Relaxed crystal structures

CaNi2SiH (Cmcm), relaxed in r2SCAN:
{"group": "Cmcm", "cell": {"a": 3.587, "b": 10.368, "c": 6.757}, "sites": [["Ca", "4c", 0, 0.4495, 0.25], ["Ni", "8f", 0, 0.1683, 0.0581], ["Si", "4c", 0, 0.7263, 0.25], ["H", "4a", 0, 0, 0]]}

CaNi2H2 (I4/mmm), relaxed in r2SCAN:
{"group": "I4/mmm", "cell": {"a": 3.555, "c": 27.239}, "sites": [["Ca", "2a", 0, 0, 0], ["Ca", "4e", 0, 0, 0.3985], ["Ni", "8g", 0, 0.5, 0.1879], ["Ni", "4e", 0, 0, 0.2496], ["H", "8g", 0, 0.5, 0.0514], ["H", "4e", 0, 0, 0.164]]}

CaNi5H7 (P63mc), relaxed in r2SCAN:
{"group": "P6_3mc", "cell": {"a": 5.278, "c": 8.583}, "sites": [["Ca", "2a", 0, 0, 0.022], ["Ni", "2b", "1/3", "2/3", -0.0216], ["Ni", "2b", "1/3", "2/3", 0.4543], ["Ni", "6c", 0.5016, 0.4984, 0.2214], ["H", "2b", "1/3", "2/3", 0.7923], ["H", "6c", 0.1887, 0.8113, 0.3112], ["H", "6c", 0.5034, 0.4966, 0.0353]]}

Ca5Ni16H19 (P4/mmm), relaxed in r2SCAN:
{"group": "P4/mmm", "cell": {"a": 3.516, "c": 27.735}, "sites": [["Ca", "1a", 0, 0, 0], ["Ca", "2g", 0, 0, 0.1261], ["Ca", "2g", 0, 0, 0.2536], ["Ni", "2h", 0.5, 0.5, 0.0627], ["Ni", "2h", 0.5, 0.5, 0.1879], ["Ni", "2h", 0.5, 0.5, 0.3092], ["Ni", "4i", 0, 0.5, 0.3742], ["Ni", "2g", 0, 0, 0.439], ["Ni", "2h", 0.5, 0.5, 0.4379], ["Ni", "2e", 0, 0.5, 0.5], ["H", "1c", 0.5, 0.5, 0], ["H", "4i", 0, 0.5, 0.0629], ["H", "2h", 0.5, 0.5, 0.1254], ["H", "4i", 0, 0.5, 0.1881], ["H", "2h", 0.5, 0.5, 0.2501], ["H", "4i", 0, 0.5, 0.3123], ["H", "2g", 0, 0, 0.3745]]}

Ca2NiH6 (I4/mmm), relaxed in r2SCAN:
{"group": "I4/mmm", "cell": {"a": 3.522, "c": 13.237}, "sites": [["Ca", "4e", 0, 0, 0.3527], ["Ni", "2a", 0, 0, 0], ["H", "4c", 0, 0.5, 0], ["H", "4d", 0, 0.5, 0.25], ["H", "4e", 0, 0, 0.1166]]}

Ca10Ni29H34 (P4/mmm), relaxed in r2SCAN:
{"group": "P4/mmm", "cell": {"a": 3.514, "c": 54.092}, "sites": [["Ca", "2g", 0, 0, 0.0361], ["Ca", "2h", 0.5, 0.5, 0.0864], ["Ca", "2h", 0.5, 0.5, 0.1586], ["Ca", "2g", 0, 0, 0.2088], ["Ca", "2g", 0, 0, 0.2784], ["Ni", "1c", 0.5, 0.5, 0], ["Ni", "2g", 0, 0, 0.1225], ["Ni", "2h", 0.5, 0.5, 0.2457], ["Ni", "2h", 0.5, 0.5, 0.3072], ["Ni", "4i", 0, 0.5, 0.3402], ["Ni", "2g", 0, 0, 0.3733], ["Ni", "2h", 0.5, 0.5, 0.373], ["Ni", "4i", 0, 0.5, 0.4046], ["Ni", "2g", 0, 0, 0.4364], ["Ni", "2h", 0.5, 0.5, 0.4365], ["Ni", "4i", 0, 0.5, 0.4683], ["Ni", "1b", 0, 0, 0.5], ["Ni", "1d", 0.5, 0.5, 0.5], ["H", "2f", 0, 0.5, 0], ["H", "2h", 0.5, 0.5, 0.0285], ["H", "4i", 0, 0.5, 0.0613], ["H", "2g", 0, 0, 0.094], ["H", "4i", 0, 0.5, 0.1225], ["H", "2g", 0, 0, 0.1511], ["H", "4i", 0, 0.5, 0.1837], ["H", "2h", 0.5, 0.5, 0.2168], ["H", "4i", 0, 0.5, 0.2461], ["H", "2h", 0.5, 0.5, 0.2766], ["H", "4i", 0, 0.5, 0.3084], ["H", "2g", 0, 0, 0.3405]]}

Ca9Ni24H29 (Cmmm), relaxed in r2SCAN:
{"group": "Cmmm", "cell": {"a": 4.961, "b": 4.924, "c": 46.775}, "sites": [["Ca", "2a", 0, 0, 0], ["Ca", "4k", 0, 0, 0.0758], ["Ca", "4k", 0, 0, 0.1554], ["Ca", "4l", 0, 0.5, 0.2136], ["Ca", "4l", 0, 0.5, 0.2949], ["Ni", "4l", 0, 0.5, 0.0372], ["Ni", "4l", 0, 0.5, 0.1125], ["Ni", "4k", 0, 0, 0.2562], ["Ni", "8o", 0.2484, 0, 0.352], ["Ni", "8n", 0, 0.2506, 0.3891], ["Ni", "8o", 0.2497, 0, 0.426], ["Ni", "8n", 0, 0.2501, 0.463], ["Ni", "4h", 0.2499, 0, 0.5], ["H", "2b", 0.5, 0, 0], ["H", "8m", 0.25, 0.25, 0.0382], ["H", "4l", 0, 0.5, 0.0765], ["H", "8m", 0.25, 0.25, 0.1119], ["H", "4l", 0, 0.5, 0.1462], ["H", "8m", 0.25, 0.25, 0.1849], ["H", "4k", 0, 0, 0.2233], ["H", "8m", 0.25, 0.25, 0.256], ["H", "4k", 0, 0, 0.2891], ["H", "8m", 0.25, 0.25, 0.3292]]}

Ca7Ni20H23 (Cmmm), relaxed in r2SCAN:
{"group": "Cmmm", "cell": {"a": 4.971, "b": 4.909, "c": 37.076}, "sites": [["Ca", "2a", 0, 0, 0], ["Ca", "4k", 0, 0, 0.0949], ["Ca", "4k", 0, 0, 0.1894], ["Ca", "4k", 0, 0, 0.2874], ["Ni", "4l", 0, 0.5, 0.0475], ["Ni", "4l", 0, 0.5, 0.1415], ["Ni", "4l", 0, 0.5, 0.2361], ["Ni", "8o", 0.2514, 0, 0.3596], ["Ni", "8n", 0, 0.2494, 0.4065], ["Ni", "8o", 0.2503, 0, 0.4531], ["Ni", "4j", 0, 0.2499, 0.5], ["H", "2b", 0.5, 0, 0], ["H", "8m", 0.25, 0.25, 0.047], ["H", "4l", 0, 0.5, 0.0943], ["H", "8m", 0.25, 0.25, 0.1423], ["H", "4l", 0, 0.5, 0.1903], ["H", "8m", 0.25, 0.25, 0.2354], ["H", "4l", 0, 0.5, 0.2787], ["H", "8m", 0.25, 0.25, 0.3302]]}

Ca7Ni20H23 (I4/mmm), relaxed in PBEsol:
{"group": "I4/mmm", "cell": {"a": 3.492, "c": 73.667}, "sites": [["Ca", "2a", 0, 0, 0], ["Ca", "4e", 0, 0, 0.0496], ["Ca", "4e", 0, 0, 0.4143], ["Ca", "4e", 0, 0, 0.3643], ["Ni", "4e", 0, 0, 0.4769], ["Ni", "4e", 0, 0, 0.112], ["Ni", "4e", 0, 0, 0.1569], ["Ni", "8g", 0, 0.5, 0.1804], ["Ni", "4e", 0, 0, 0.2034], ["Ni", "4e", 0, 0, 0.2965], ["Ni", "8g", 0, 0.5, 0.2267], ["Ni", "4e", 0, 0, 0.25], ["H", "2b", 0, 0, 0.5], ["H", "8g", 0, 0.5, 0.0229], ["H", "4e", 0, 0, 0.4553], ["H", "8g", 0, 0.5, 0.0678], ["H", "4e", 0, 0, 0.0907], ["H", "8g", 0, 0.5, 0.1121], ["H", "4e", 0, 0, 0.1345], ["H", "8g", 0, 0.5, 0.1576]]}

Ca4Ni10H13 (P4/nmm), relaxed in r2SCAN:
{"group": "P4/nmm", "origin": 2, "cell": {"a": 3.513, "c": 40.291}, "sites": [["Ca", "2c", 0.25, 0.25, 0.0339], ["Ca", "2c", 0.25, 0.25, 0.1302], ["Ca", "2c", 0.75, 0.75, 0.1977], ["Ca", "2c", 0.75, 0.75, 0.2905], ["Ni", "2c", 0.75, 0.75, 0.082], ["Ni", "2c", 0.25, 0.25, 0.2469], ["Ni", "2c", 0.25, 0.25, 0.3294], ["Ni", "4f", 0.75, 0.25, 0.3725], ["Ni", "2c", 0.25, 0.25, 0.4144], ["Ni", "2c", 0.75, 0.75, 0.4148], ["Ni", "4f", 0.75, 0.25, 0.4572], ["Ni", "2c", 0.25, 0.25, 0.5002], ["H", "2a", 0.75, 0.25, 0], ["H", "2c", 0.75, 0.75, 0.0439], ["H", "4f", 0.75, 0.25, 0.082], ["H", "2c", 0.75, 0.75, 0.12], ["H", "4f", 0.75, 0.25, 0.1639], ["H", "2c", 0.25, 0.25, 0.2082], ["H", "4f", 0.75, 0.25, 0.2473], ["H", "2c", 0.25, 0.25, 0.2881], ["H", "4f", 0.75, 0.25, 0.3304]]}
